Relaxed structures: amorphous SiO2/HfO2 with an oxide layer of 75% Ba and 25% Zr

Each slab has the added oxide between SiO2 below and HfO2 above. Learned potentials melted, quenched and relaxed it. DFT then relaxed only its middle, for up to 12 steps.

A slab (Ba6Hf24O106Si24Zr2), relaxed in r2SCAN:
162
Lattice="10.5 0 0 0 10.5 0 0 0 30" pbc="T T F"
O 4.816 9.271 5.468
O 5.303 1.534 5.595
O 2.946 6.941 5.692
O 7.318 10.379 5.68
O 1.127 8.597 5.782
O 5.71 4.229 5.896
Si 5.718 0.02 6.042
O 1.994 0.681 6.112
O 5.503 6.865 6.176
Si 4.252 7.87 6.184
O 0.053 6.23 6.259
O 3.381 3.003 6.443
O 7.854 5.862 6.394
Si 1.434 7.113 6.377
O 9.991 10.393 6.386
Si 5.011 2.874 6.477
O 0.699 2.908 6.552
Si 1.025 9.971 6.611
Si 8.499 0.38 6.692
O 8.59 2.023 6.669
Si 6.28 5.552 6.683
Si 2.096 2.129 6.868
Si 9.253 5.872 7.227
Si 9.8 2.844 7.399
O 5.594 0.103 7.665
O 3.852 8.416 7.651
O 9.397 4.352 7.765
O 5.571 2.79 8.021
O 1.685 7.072 7.997
O 1.512 9.627 8.141
O 8.112 10.235 8.135
O 6.005 5.307 8.284
O 2.183 1.842 8.472
O 9.069 6.907 8.49
Si 2.499 8.381 8.533
O 10.091 1.973 8.736
Si 6.66 10.375 8.847
Si 5.738 3.947 9.16
Si 1.061 2.099 9.625
O 4.276 4.102 9.762
O 5.45 0.569 9.878
O 6.964 9.125 9.893
Si 9.335 7.293 10.077
O 2.631 8.312 10.133
O 1.649 3.489 10.315
O 6.824 3.474 10.262
O 9.502 8.961 10.325
O 7.993 0.944 10.468
O 2.765 5.829 10.607
O 0.349 6.883 10.598
Si 8.198 9.817 10.729
O 0.995 1.057 10.85
Si 3.033 4.228 10.826
Si 1.897 7.105 10.965
O 8.256 6.737 11.086
Si 7.328 2.269 11.342
Si 4.963 0.552 11.408
Ba 5.775 6.152 11.664
O 3.437 0.808 11.861
O 5.275 9.521 12.042
O 5.976 1.66 12.072
O 3.727 4.046 12.235
Si 1.787 0.911 12.309
O 7.968 9.651 12.336
O 8.337 2.904 12.351
O 2.039 7.441 12.543
Si 6.547 9.213 13.041
O 1.372 10.046 13.033
O 1.58 2.131 13.332
Ba 9.977 8.175 13.345
O 6.623 7.696 13.513
O 1.324 5.262 13.877
Si 2.277 6.529 13.941
Ba 9.955 3.499 14.115
O 3.855 6.427 14.179
O 6.249 10.197 14.249
Ba 3.514 9.32 14.367
Ba 3.325 3.611 14.634
O 1.613 7.542 15.113
O 9.381 6.456 15.353
O 6.785 1.962 15.659
Ba 6.782 6.673 15.993
Zr 6.749 0.003 16.142
Zr 0.419 6.412 16.434
O 8.336 9.39 16.449
O 5.431 4.149 16.479
O 8.168 4.096 16.503
Si 6.788 3.259 16.571
O 1.333 4.603 16.565
O 5.089 9.482 16.567
O 0.099 7.968 17.996
O 6.772 2.844 18.193
O 3.277 2.895 18.232
O 6.844 0.196 18.278
O 10.267 2.922 18.339
O 10.135 5.485 18.285
O 3.203 8.12 18.327
O 6.735 8.137 18.331
O 10.321 0.031 18.425
O 3.176 0.117 18.382
O 3.322 5.405 18.382
Hf 1.574 4.047 18.517
O 6.772 5.398 18.466
Hf 8.567 9.351 18.507
Hf 8.59 4.113 18.649
Hf 4.936 4.152 18.637
Hf 4.913 9.282 18.609
Hf 1.554 9.327 18.784
Hf 3.273 1.514 19.836
Hf 6.773 1.466 19.887
Hf 10.272 1.5 19.854
Hf 3.27 6.733 19.886
Hf 10.314 6.724 19.886
Hf 6.785 6.782 19.892
O 8.647 7.876 19.918
O 5.05 2.635 20.036
O 1.538 2.574 20.056
O 8.472 2.623 20.075
O 4.996 7.849 20.107
O 1.483 5.324 20.233
O 1.496 7.899 20.215
O 5.055 0.09 20.261
O 8.475 0.081 20.273
O 5.003 5.348 20.34
O 8.582 5.355 20.338
O 1.522 0.092 20.368
O 3.274 1.238 21.983
O 6.77 1.234 21.985
O 10.275 1.233 21.989
O 3.276 6.488 21.991
O 6.772 6.484 21.994
O 10.271 6.484 21.993
O 3.269 3.961 22.186
O 6.77 3.96 22.185
O 10.275 3.957 22.184
O 3.27 9.212 22.189
O 6.773 9.207 22.184
O 10.271 9.208 22.18
Hf 1.522 5.072 22.478
Hf 5.021 5.074 22.479
Hf 8.524 5.074 22.476
Hf 1.521 10.324 22.47
Hf 5.023 10.322 22.471
Hf 8.521 10.323 22.47
Hf 3.271 2.485 23.57
Hf 6.77 2.486 23.569
Hf 10.272 2.487 23.571
Hf 3.271 7.738 23.575
Hf 6.773 7.735 23.575
Hf 10.272 7.74 23.573
O 1.529 1.192 23.943
O 5.023 1.192 23.943
O 8.515 1.195 23.941
O 1.528 6.444 23.947
O 8.524 6.444 23.949
O 1.52 3.632 24.003
O 5.018 3.632 23.999
O 8.523 3.634 23.996
O 5.022 6.441 23.953
O 1.517 8.885 23.997
O 5.023 8.881 23.997
O 8.523 8.885 23.997

A slab (Ba6Hf24O106Si24Zr2), relaxed in r2SCAN:
162
Lattice="10.5 0 0 0 10.5 0 0 0 30" pbc="T T F"
O 3.835 1.949 5.458
O 5.42 7.312 5.457
O 4.566 9.791 5.54
O 7.179 9.641 5.619
O 4.214 4.76 5.705
O 2.009 0.063 5.892
O 0.617 8.298 5.949
O 2.869 7.014 5.996
Si 5.799 8.831 6.023
O 9.753 10.49 5.95
Si 3.579 0.453 6.101
O 0.619 5.64 6.084
Si 4.319 6.324 6.2
O 7.817 1.751 6.308
Si 3.627 3.347 6.304
Si 8.202 0.136 6.43
Si 0.658 9.84 6.446
O 2.006 3.444 6.482
Si 1.352 7.005 6.545
O 9.778 3.491 6.592
Si 0.667 4.243 6.914
Si 8.435 2.931 7.292
O 5.976 8.555 7.616
O 3.978 0.544 7.679
O 4.425 3.103 7.7
O 7.401 4.099 7.815
O 4.625 6.351 7.803
O 8.092 10.269 8.025
O 0.725 9.852 8.055
O 1.272 7.04 8.178
Si 4.677 1.736 8.538
O 0.771 4.534 8.513
Si 5.634 7.336 8.629
O 8.822 2.155 8.659
O 6.238 1.427 8.862
Si 7.788 0.97 9.073
Si 7.814 5.064 9.143
O 6.863 6.361 9.079
O 9.286 5.801 9.21
Si 0.488 5.958 9.225
Si 1.329 9.853 9.601
O 3.842 2.115 9.851
O 2.778 9.136 9.9
O 4.92 7.69 10.003
O 1.583 0.86 10.227
O 8.042 0.521 10.544
O 7.384 4.293 10.508
O 0.1 9.23 10.453
O 1.135 6.049 10.643
Si 2.658 1.92 10.931
Ba 7.623 8.565 10.938
Si 4.073 8.835 10.861
O 5.196 9.902 11.262
O 1.809 3.149 11.477
Ba 3.451 5.432 11.551
Ba 9.863 1.635 11.787
Si 7.055 4.052 12.133
O 9.667 7.406 12.101
Si 10.364 8.825 12.07
O 3.547 1.373 12.195
O 5.599 3.255 12.266
O 3.825 8.132 12.305
O 1.357 9.109 12.647
O 9.329 9.864 12.742
O 8.308 3.348 12.78
O 6.806 5.553 12.769
Ba 10.349 5.187 12.855
Si 4.769 2.069 13.08
O 6.728 8.065 13.362
O 2.188 6.077 13.546
Zr 5.014 9.449 13.461
O 5.737 0.866 13.574
Si 7.023 6.594 14.055
Si 1.708 9.59 14.143
O 3.883 2.74 14.278
O 3.192 10.233 14.289
O 0.807 0.377 14.558
O 8.521 6.356 14.728
Zr 2.241 1.777 14.986
Si 1.989 6.735 14.962
O 1.511 8.299 15.094
Ba 8.19 10.205 15.171
O 5.997 6.301 15.264
O 5.452 9.027 15.377
O 0.684 3.061 15.535
O 0.706 5.946 15.625
O 3.285 6.55 15.929
O 9.011 1.642 16.412
Hf 9.498 6.306 16.521
Hf 4.943 7.562 16.502
Si 9.973 2.844 16.658
O 2.719 1.676 16.825
O 9.076 4.277 16.911
O 8.643 8.101 16.895
Ba 2.405 4.508 17.395
O 3.672 8.707 17.534
O 0.382 2.673 18.116
O 5.848 3.161 18.166
O 6.063 6.555 18.203
O 0.704 6.772 18.178
O 6.383 9.481 18.259
Hf 7.229 4.5 18.489
Hf 7.633 8.018 18.61
O 1.293 9.914 18.612
Hf 2.252 1.292 18.701
O 8.646 6.117 18.659
Hf 2.362 8.038 18.767
O 3.318 6.187 19.014
O 4.022 0.723 19.303
O 3.111 3.039 19.4
O 8.365 3.657 19.741
O 9.151 0.942 19.785
Hf 4.99 2.651 19.872
Hf 10.284 6.452 19.929
O 9.122 8.36 19.881
Hf 5.315 9.854 19.898
Hf 10.043 2.735 20.024
Hf 4.923 6.561 20.033
Hf 10.341 9.965 20.041
O 3.868 8.377 20.169
O 5.948 4.69 20.285
O 0.572 4.642 20.37
O 6.205 1.105 20.524
O 1.113 1.221 20.493
O 1.076 8.016 20.507
O 6.41 8.02 20.465
O 5.068 2.879 22.123
O 10.322 2.863 22.124
O 5.071 6.369 22.123
O 10.326 6.366 22.125
O 5.07 9.867 22.116
O 10.319 9.872 22.119
O 2.347 2.873 22.323
O 7.596 2.873 22.318
O 2.35 6.37 22.319
O 7.601 6.367 22.312
O 2.347 9.871 22.311
O 7.593 9.868 22.322
Hf 1.231 1.121 22.605
Hf 6.484 1.121 22.605
Hf 1.234 4.621 22.61
Hf 6.48 4.621 22.608
Hf 1.234 8.121 22.603
Hf 6.483 8.116 22.604
Hf 3.818 2.872 23.709
Hf 9.068 2.868 23.706
Hf 3.819 6.371 23.708
Hf 9.067 6.367 23.706
Hf 3.817 9.87 23.699
Hf 9.07 9.868 23.704
O 2.67 1.119 24.13
O 5.11 1.122 24.071
O 7.921 1.121 24.132
O 10.361 1.116 24.078
O 2.67 4.624 24.14
O 5.111 4.624 24.083
O 7.92 4.621 24.134
O 10.361 4.616 24.08
O 2.671 8.124 24.13
O 5.111 8.121 24.075
O 7.921 8.114 24.132
O 10.361 8.123 24.072

A slab (Ba6Hf24O106Si24Zr2), relaxed in r2SCAN:
162
Lattice="10.5 0 0 0 10.5 0 0 0 30" pbc="T T F"
O 3.696 0.195 5.484
O 1.957 2.213 5.521
O 0.95 10.071 5.57
O 6.264 9.827 5.684
Si 2.177 0.62 5.944
O 9.173 5.46 5.947
O 7.103 7.134 5.857
O 8.821 9.131 5.867
O 6.562 4.452 5.952
O 1.336 4.87 6.038
O 0.394 7.495 6.199
Si 5.102 0.3 6.34
O 3.919 3.954 6.296
Si 7.304 8.705 6.312
Si 2.313 3.588 6.388
Si 7.601 5.665 6.394
Si 10.387 9.056 6.354
O 5.554 1.892 6.46
Si 0.138 5.901 6.548
Si 5.445 3.518 6.754
O 2.238 0.575 7.552
O 4.855 10.169 7.824
O 2.057 3.175 7.935
O 6.982 8.707 7.925
O 10.259 9.547 7.897
O 7.612 5.646 8.016
O 0.058 5.784 8.163
O 5.776 3.847 8.344
Si 1.889 1.726 8.62
O 4.657 7.613 8.729
Si 5.565 8.991 8.69
O 0.335 1.472 9.016
Si 6.919 4.729 9.148
O 1.966 7.408 9.169
Si 10.296 10.442 9.226
O 8.682 0.489 9.298
Si 0.637 6.493 9.536
O 8.033 3.45 9.631
Si 3.472 7.028 9.701
O 2.839 1.428 9.862
O 3.518 5.412 9.881
Si 8.116 1.84 10.059
O 9.948 7.419 10.22
O 5.776 9.484 10.203
O 6.574 1.518 10.398
O 6.378 5.416 10.467
O 1.104 5.406 10.633
O 0.326 10.137 10.713
Si 2.681 4.568 11.071
Si 5.841 0.263 11.192
O 3.694 7.638 11.222
O 1.75 3.197 11.28
Si 3.117 2.007 11.371
O 4.011 3.428 11.419
O 9.013 1.637 11.479
O 4.442 0.929 11.629
O 7.664 7.292 11.614
Si 9.242 7.703 11.683
Si 9.783 0.216 11.86
Si 6.832 5.962 11.941
O 9.033 9.303 12.126
O 2.879 5.475 12.501
O 6.613 0.049 12.57
Si 3.862 6.751 12.568
Ba 10.255 4.371 12.691
O 2.462 1.358 12.783
O 7.607 4.855 12.79
O 5.441 6.322 12.767
Ba 6.024 2.799 12.908
O 9.975 6.96 12.876
O 0.003 0.619 13.251
Si 1.539 0.635 13.828
O 3.597 7.645 13.915
O 1.791 9.519 14.052
Ba 5.496 9.753 14.659
Ba 9.63 8.795 14.808
Si 2.449 8.284 14.915
O 1.565 1.43 15.228
O 5.809 1.764 15.297
O 1.393 7.155 15.396
O 9.144 1.978 15.572
Ba 6.062 5.882 15.879
O 3.421 4.959 16.014
O 7.954 7.58 16.007
O 3.157 8.985 16.166
Zr 7.351 1.723 16.463
O 7.525 10.246 16.598
Hf 0.235 1.731 16.683
Hf 1.855 5.607 16.775
O 5.548 8.305 16.805
O 0.541 4.042 16.901
O 7.017 3.77 17.015
O 0.127 10.253 17.125
Ba 4.05 2.951 17.504
Hf 7.434 8.469 17.629
Zr 3.976 8.465 18.025
O 1.823 7.335 18.15
O 1.658 2.039 18.336
O 6.289 1.781 18.398
O 9.332 2.217 18.416
O 6.93 6.6 18.375
O 4.232 6.521 18.455
O 9.393 7.939 18.504
Hf 0.632 9.002 18.593
O 2.268 4.749 18.694
Hf 7.337 3.645 18.941
O 2.565 9.837 18.936
Hf 0.409 3.771 19.038
O 8.997 4.77 19.17
O 5.343 9.485 19.163
O 7.809 10.241 19.708
O 5.782 4.494 19.755
Hf 5.732 6.447 19.939
Hf 5.955 0.643 20.01
Hf 2.147 0.979 20.005
Hf 2.259 6.373 19.986
Hf 9.328 6.577 20.042
O 0.323 10.348 20.049
Hf 9.2 1.021 20.104
O 4.048 1.647 20.254
O 0.547 5.264 20.366
O 0.636 7.7 20.476
O 7.565 2.292 20.581
O 0.532 2.383 20.581
O 3.942 7.436 20.631
O 7.55 7.337 20.655
O 2.284 1.067 22.204
O 5.789 1.068 22.204
O 9.287 1.067 22.205
O 2.292 6.318 22.204
O 5.793 6.317 22.201
O 9.289 6.316 22.203
O 2.293 3.595 22.404
O 5.794 3.596 22.401
O 9.292 3.595 22.402
O 2.292 8.846 22.398
O 5.79 8.845 22.396
O 9.292 8.845 22.398
Hf 0.541 2.483 22.69
Hf 4.044 2.485 22.689
Hf 7.542 2.483 22.69
Hf 0.542 7.734 22.686
Hf 4.041 7.734 22.684
Hf 7.541 7.733 22.683
Hf 2.293 5.069 23.791
Hf 5.794 5.072 23.788
Hf 9.292 5.069 23.79
Hf 2.29 10.321 23.789
Hf 5.79 10.318 23.788
Hf 9.29 10.32 23.789
O 0.539 1.115 24.163
O 4.038 1.116 24.16
O 7.54 1.116 24.165
O 0.541 3.923 24.218
O 4.045 3.925 24.215
O 7.543 3.926 24.215
O 0.542 6.364 24.159
O 4.044 6.366 24.158
O 7.541 6.368 24.161
O 0.54 9.174 24.211
O 4.041 9.174 24.212
O 7.539 9.175 24.208

A slab (Ba6Hf24O106Si24Zr2), relaxed in r2SCAN:
162
Lattice="10.5 0 0 0 10.5 0 0 0 30" pbc="T T F"
O 8.274 3.358 5.422
O 6.327 1.685 5.503
O 5.627 4.313 5.737
O 10.084 5.055 5.831
O 4.597 10.316 5.863
O 1.891 0.118 5.962
Si 6.782 3.162 5.993
O 0.167 2.249 6.136
Si 9.652 3.538 6.277
O 1.067 7.062 6.284
O 9.02 7.674 6.303
O 9.786 10.264 6.262
Si 5.993 0.391 6.431
O 7.184 9.766 6.365
O 3.271 8.268 6.503
O 3.303 5.57 6.578
Si 10.114 6.482 6.641
Si 3.222 9.884 6.583
Si 0.534 0.724 6.665
Si 8.67 9.215 6.793
Si 4.653 4.762 7.003
Si 2.508 6.942 6.995
O 6.888 3.154 7.622
O 4.352 3.371 7.839
O 9.363 3.619 7.861
O 5.704 0.952 7.955
O 5.41 5.811 7.968
O 3.261 10.345 8.135
O 9.987 6.098 8.233
O 0.81 0.624 8.295
Si 5.638 2.513 8.428
O 8.748 9.251 8.415
O 2.224 7.022 8.588
Si 9.175 4.836 8.899
O 6.569 7.898 8.913
Si 2.168 0.381 9.185
O 7.698 5.417 9.163
Si 6.348 6.304 9.168
Si 7.657 8.976 9.604
O 2.752 1.672 9.987
O 5.875 2.374 9.992
Si 2.679 6.597 10.059
O 7.084 10.45 10.1
O 3.389 5.086 10.156
O 9.894 4.353 10.276
O 1.442 10.04 10.428
O 8.354 2.337 10.515
O 3.8 7.695 10.534
Si 7.04 1.449 10.702
O 5.82 6.089 10.677
O 8.254 8.333 10.946
O 0.194 1.847 11.132
Si 9.611 3.062 11.23
O 1.529 6.631 11.161
Si 0.642 0.345 11.63
Si 2.869 1.829 11.604
Si 3.907 4.495 11.601
Si 4.85 7.042 11.569
O 4.33 1.261 11.964
O 2.744 3.404 12.035
O 5.236 3.706 12.114
O 6.782 1.508 12.315
O 4.046 5.879 12.498
O 10.023 10.105 12.491
O 1.917 0.886 12.562
O 5.61 7.968 12.572
Si 5.4 2.213 12.813
O 9.488 3.636 12.752
Si 1.393 6.976 12.756
O 10.265 7.187 12.849
Zr 8.699 8.471 12.901
O 2.192 8.18 13.381
O 8.062 6.495 13.566
O 1.329 5.591 13.672
Hf 9.761 5.349 13.832
Ba 4.064 9.9 13.978
O 7.22 9.235 14.186
O 4.987 2.089 14.319
Zr 6.133 6.741 14.319
Ba 3.365 4.099 14.942
O 5.831 5.05 15.027
O 4.537 7.673 15.131
O 9.411 8.613 15.08
Ba 9.929 1.008 15.166
Si 7.934 8.928 15.662
O 1.043 2.856 15.84
O 9.798 5.131 15.772
Ba 1.434 7.86 16.085
O 7.032 7.607 16.164
O 7.717 10.108 16.734
O 0.53 10.174 16.798
O 3.667 9.526 16.935
O 2.15 5.356 17.012
Hf 5.106 8.135 16.978
Hf 0.548 4.078 17.173
Ba 7.316 4.975 17.378
O 4.699 6.437 17.76
O 9.375 3.483 18.255
O 5.17 3.817 18.5
Hf 3.441 4.902 18.588
O 9.122 8.679 18.596
O 5.627 9.32 18.596
O 1.959 3.429 18.653
O 1.905 8.562 18.674
Hf 0.271 9.934 18.693
Hf 7.543 10.095 18.908
Hf 3.527 10.042 18.968
O 9.332 0.773 19.216
O 1.776 0.664 19.29
O 6.962 1.477 19.393
O 7.807 6.369 19.404
O 4.1 1.301 19.791
O 3.184 6.218 19.943
Hf 8.923 2.598 19.968
O 0.252 6.465 19.95
Hf 5.525 2.711 20.118
Hf 2.133 2.338 20.321
Ba 5.595 7.086 20.26
Hf 9.078 7.495 20.271
Hf 1.822 7.552 20.427
O 3.586 8.97 20.643
O 7.477 9.043 20.633
O 0.252 3.016 20.718
O 3.695 3.712 20.665
O 7.284 3.691 20.656
O 0.257 9.005 20.717
O 1.996 0.275 22.3
O 5.498 0.279 22.302
O 8.988 0.28 22.302
O 1.997 5.526 22.305
O 5.498 5.531 22.306
O 8.989 5.531 22.307
O 2 3 22.496
O 5.502 3.002 22.502
O 8.999 3.004 22.499
O 1.999 8.249 22.498
O 5.499 8.252 22.502
O 8.998 8.252 22.5
Hf 0.25 4.115 22.788
Hf 3.75 4.116 22.787
Hf 7.249 4.12 22.79
Hf 0.25 9.364 22.784
Hf 3.751 9.365 22.785
Hf 7.249 9.369 22.788
Hf 2 1.528 23.883
Hf 5.5 1.529 23.887
Hf 8.998 1.53 23.886
Hf 1.999 6.779 23.888
Hf 5.5 6.78 23.891
Hf 8.998 6.781 23.891
O 0.247 0.234 24.253
O 3.749 0.234 24.256
O 7.247 0.236 24.263
O 0.251 2.675 24.312
O 3.749 2.675 24.313
O 7.25 2.677 24.314
O 0.248 5.485 24.259
O 3.749 5.484 24.261
O 7.247 5.487 24.269
O 0.25 7.927 24.313
O 3.749 7.927 24.315
O 7.251 7.928 24.316

A slab (Ba6Hf24O106Si24Zr2), relaxed in r2SCAN:
162
Lattice="10.5 0 0 0 10.5 0 0 0 30" pbc="T T F"
O 10.432 10.447 5.26
O 2.629 0.649 5.361
O 0.204 5.222 5.358
O 7.85 9.579 5.383
O 0.784 2.546 5.538
O 2.8 4.302 5.477
O 8.093 5.905 5.549
O 5.471 4.987 5.59
O 6.049 7.687 5.742
O 9.876 7.841 5.711
Si 1.084 0.961 5.841
O 5.212 10.276 5.757
Si 1.238 4.073 5.939
Si 9.383 9.387 5.953
O 4.524 2.376 6.073
Si 6.55 6.152 6.056
Si 9.622 6.257 6.058
Si 6.425 9.243 6.141
Si 4.026 0.804 6.229
Si 4.257 4.004 6.173
O 1.032 0.646 7.429
O 1.184 4.244 7.551
O 9.28 9.691 7.558
O 4.113 4.438 7.73
O 6.723 6.075 7.65
O 9.85 6.064 7.677
O 6.734 9.429 7.743
O 3.598 0.367 7.763
Si 8.024 10.09 8.507
Si 2.177 0.593 8.551
O 7.815 1.216 8.597
Si 0.467 5.274 8.571
O 5.628 2.714 8.877
O 7.849 3.913 8.902
Si 4.753 4.046 9.147
Si 7.167 5.398 9.06
O 2.474 2.026 9.182
O 1.62 6.251 9.226
Si 7.169 2.485 9.402
O 1.876 10.062 9.74
O 5.729 5.152 9.79
O 10.252 4.606 9.872
O 8.009 9.498 9.987
O 7.947 6.347 10.09
O 3.657 3.941 10.333
Si 2.72 2.683 10.609
Si 1.968 6.698 10.769
O 7.026 2.171 10.945
O 3.525 7.014 11.046
O 1.278 3.01 11.136
O 1.127 8.023 11.13
Si 1.163 9.611 11.144
Si 0.375 4.311 11.341
O 10.167 10.175 11.287
Ba 5.506 10.368 11.405
Si 8.691 9.52 11.493
Si 7.625 6.808 11.642
O 6.108 7.526 11.63
O 3.398 1.75 11.757
O 1.321 5.564 11.755
O 8.765 7.953 11.924
Si 4.641 7.016 12.289
O 2.058 10.143 12.386
O 7.687 10.228 12.476
O 9.971 3.823 12.579
O 7.76 5.738 12.796
Ba 6.352 3.603 12.928
Si 2.568 1.057 13.043
O 4.746 5.607 12.98
O 4.301 8.257 13.31
O 1.309 1.917 13.521
Si 0.015 2.875 13.849
O 3.719 0.703 14.077
O 9.26 1.886 14.147
O 6.673 1.377 14.641
Ba 7.297 8.958 14.74
O 9.969 8.768 14.856
O 0.388 3.839 15.029
Ba 9.761 6.116 14.969
Zr 3.407 9.016 15.112
Si 8.09 1.828 15.284
O 4.505 3.212 15.325
Ba 5.037 5.706 15.583
O 5.067 9.789 15.721
Hf 4.949 1.412 15.836
O 2.838 7.244 15.808
O 7.861 3.292 15.934
O 1.956 10.202 15.864
O 7.606 6.836 16.168
O 8.555 0.599 16.274
Zr 10.435 9.889 16.272
Ba 2.063 3.451 16.896
O 3.655 1.443 17.5
O 6.215 1.606 17.553
O 0.813 5.77 17.557
O 0.692 1.153 17.675
O 3.556 5.331 17.712
O 3.603 8.821 17.727
O 9.037 9.038 17.657
O 1.028 8.793 17.774
Hf 7.36 3.559 17.929
O 6.192 5.34 17.915
Hf 2.461 7.004 17.887
O 6.525 8.823 18.019
Hf 2.437 10.432 18.134
Hf 7.553 6.933 18.15
Hf 7.681 0.083 18.268
O 8.724 4.956 18.293
O 8.584 2.113 18.633
Hf 10.391 5.424 19.292
Hf 4.966 8.706 19.349
Hf 10.326 1.638 19.419
Hf 4.839 1.828 19.403
Hf 4.753 5.103 19.429
Hf 10.245 8.75 19.37
O 6.173 3.404 19.546
O 3.845 7.029 19.488
O 9.115 7.107 19.486
O 3.826 0.01 19.636
O 3.635 3.395 19.65
O 0.662 3.498 19.689
O 9.076 10.423 19.744
O 6.362 0.212 19.838
O 1.164 7.077 19.757
O 6.423 7.07 19.938
O 1.15 10.46 19.863
O 10.451 5.326 21.449
O 5.144 8.832 21.377
O 10.441 1.702 21.534
O 5.117 5.395 21.472
O 10.419 8.706 21.524
O 5.239 1.811 21.631
O 2.505 5.315 21.633
O 2.427 8.777 21.574
O 2.445 1.659 21.719
Hf 1.605 3.523 21.861
O 7.7 5.016 21.923
Hf 1.398 6.977 21.88
Hf 1.316 10.473 21.944
Hf 6.431 10.472 21.867
Hf 6.641 6.842 22.05
O 7.675 8.867 22.094
O 7.75 1.383 22.519
Hf 6.552 3.321 23.009
Hf 3.915 8.75 22.988
Hf 9.278 5.201 23.107
Hf 4.034 5.451 23.142
Hf 9.337 8.543 23.145
Hf 3.966 1.564 23.241
Hf 9.511 1.864 23.24
O 3.191 3.528 23.311
O 0.275 3.527 23.387
O 0.084 6.953 23.449
O 5.263 7.28 23.424
O 5.21 10.287 23.437
O 2.771 7.068 23.478
O 2.66 10.41 23.55
O 8.144 6.893 23.568
O 10.183 10.438 23.593
O 8.362 3.473 23.949
O 5.723 4.806 23.928
O 5.492 2.254 24.249

A slab (Ba6Hf24O106Si24Zr2), relaxed in r2SCAN:
162
Lattice="10.5 0 0 0 10.5 0 0 0 30" pbc="T T F"
O 8.019 7.15 5.393
O 6.321 9.27 5.498
O 5.318 6.712 5.644
O 8.17 0.663 5.848
O 4.869 4.063 5.785
O 5.598 1.404 6.02
O 0.346 6.641 6.04
Si 6.573 7.713 5.971
O 3.066 2.214 6.198
Si 6.651 0.181 6.285
O 2.818 5.676 6.291
O 0.367 1.914 6.436
Si 4.449 5.534 6.385
Si 9.285 6.987 6.431
Si 4.62 2.615 6.518
O 8.524 3.012 6.617
Si 9.27 1.555 6.713
O 1.88 10.378 6.763
Si 1.857 1.486 6.995
Si 1.638 6.504 7.042
O 9.398 8.479 7.083
O 8.886 5.684 7.313
O 2.342 7.92 7.361
O 6.735 7.722 7.59
Si 8.494 4.187 7.73
O 6.513 10.289 7.883
O 9.37 0.597 8.036
O 4.791 5.529 7.98
Si 1.972 9.331 7.996
O 4.869 2.918 8.119
Si 9.541 9.507 8.339
O 7.057 4.287 8.43
O 1.124 5.967 8.508
O 2.27 1.735 8.583
Si 6.81 8.898 8.7
O 9.59 3.572 8.758
Si 5.484 4.293 8.775
O 0.569 9.319 8.833
O 3.149 9.835 8.988
O 8.338 9.067 9.319
Si 2.92 0.777 9.735
O 5.987 8.464 9.996
Si 1.08 5.796 10.117
O 5.233 4.514 10.333
O 4.309 1.206 10.416
Si 9.598 3.7 10.356
O 2.195 4.676 10.578
O 10.145 5.198 10.619
O 0.031 2.525 10.877
O 1.872 0.699 10.982
O 8.171 3.504 11.045
O 1.318 7.118 11.013
O 6.502 1.598 11.632
Si 5.976 8.33 11.623
Si 5.064 0.84 11.827
Si 5.25 5.145 11.819
Si 0.966 1.73 11.889
O 5.405 6.757 11.87
O 5.033 9.674 11.983
Si 7.217 2.94 12.208
Si 2.387 4.357 12.162
O 1.981 2.85 12.562
O 6.356 4.266 12.639
O 3.907 4.663 12.603
Si 1.494 7.04 12.68
O 7.175 8.453 12.652
O 0.291 0.879 13.03
O 1.435 5.372 13.005
O 2.908 7.616 13.1
O 4.379 1.37 13.154
O 7.983 2.454 13.535
O 0.229 7.59 13.496
Ba 2.518 9.997 13.489
Ba 9.176 9.615 13.796
Ba 5.376 7.95 14.959
Si 8.06 2.595 15.16
Ba 4.233 2.558 15.313
Ba 0.057 5.473 15.281
O 9.495 3.191 15.531
O 6.821 3.52 15.704
O 0.91 9.693 15.692
O 7.818 1.063 15.761
O 3.845 9.994 15.793
O 3.335 7.198 16.137
O 2.279 4.358 16.189
Hf 2.395 9.045 16.738
Ba 0.308 1.509 16.983
O 6.638 6.274 17
O 6.923 9.145 17.145
Hf 2.954 5.707 17.385
Zr 6.984 0.634 17.632
Zr 6.738 4.227 17.648
O 5.527 2.262 17.79
O 1.788 7.442 18.052
O 8.113 2.405 18.173
O 4.681 4.984 18.151
O 1.976 10.333 18.217
O 8.44 5.034 18.345
Hf 6.943 7.627 18.395
O 8.605 0.134 18.916
O 5.38 0.122 19.009
O 1.724 5.159 18.998
O 5.12 7.474 19.295
O 8.786 7.539 19.285
O 1.505 2.134 19.432
Hf 5.102 2.128 19.817
O 6.356 3.808 19.766
Hf 8.702 2.079 20.044
Hf 1.677 7.316 20.003
Hf 1.73 0.136 20.119
Hf 5.021 5.395 20.175
Hf 8.817 5.543 20.162
O 0.423 8.929 20.235
O 9.88 3.694 20.332
O 2.991 8.873 20.343
O 3.741 3.604 20.359
Hf 1.652 3.816 20.372
O 6.96 8.919 20.437
Hf 4.974 9.301 20.402
Hf 8.932 9.317 20.378
O 3.604 0.89 20.775
O 10.2 0.851 20.784
O 6.898 1.463 20.777
O 6.92 6.123 20.75
O 0.063 6.296 20.833
O 3.295 6.256 20.838
O 1.662 4.937 22.402
O 5.157 4.939 22.405
O 8.666 4.941 22.405
O 1.657 10.188 22.397
O 5.167 10.19 22.398
O 8.661 10.191 22.398
O 1.665 2.217 22.586
O 5.16 2.217 22.591
O 8.663 2.216 22.591
O 1.663 7.463 22.595
O 5.162 7.465 22.593
O 8.66 7.466 22.593
Hf 3.412 1.099 22.876
Hf 6.911 1.1 22.879
Hf 10.413 1.097 22.878
Hf 3.412 6.346 22.888
Hf 6.91 6.349 22.885
Hf 10.411 6.347 22.888
Hf 1.664 3.681 23.984
Hf 5.161 3.682 23.986
Hf 8.665 3.682 23.984
Hf 1.662 8.932 23.982
Hf 5.163 8.934 23.982
Hf 8.662 8.937 23.983
O 3.409 10.223 24.344
O 3.411 2.529 24.411
O 6.911 2.535 24.407
O 10.415 2.532 24.404
O 3.407 4.973 24.361
O 6.912 4.976 24.356
O 10.416 4.975 24.362
O 3.414 7.783 24.414
O 6.91 7.786 24.411
O 10.41 7.785 24.41
O 6.914 10.229 24.354
O 10.411 10.227 24.353
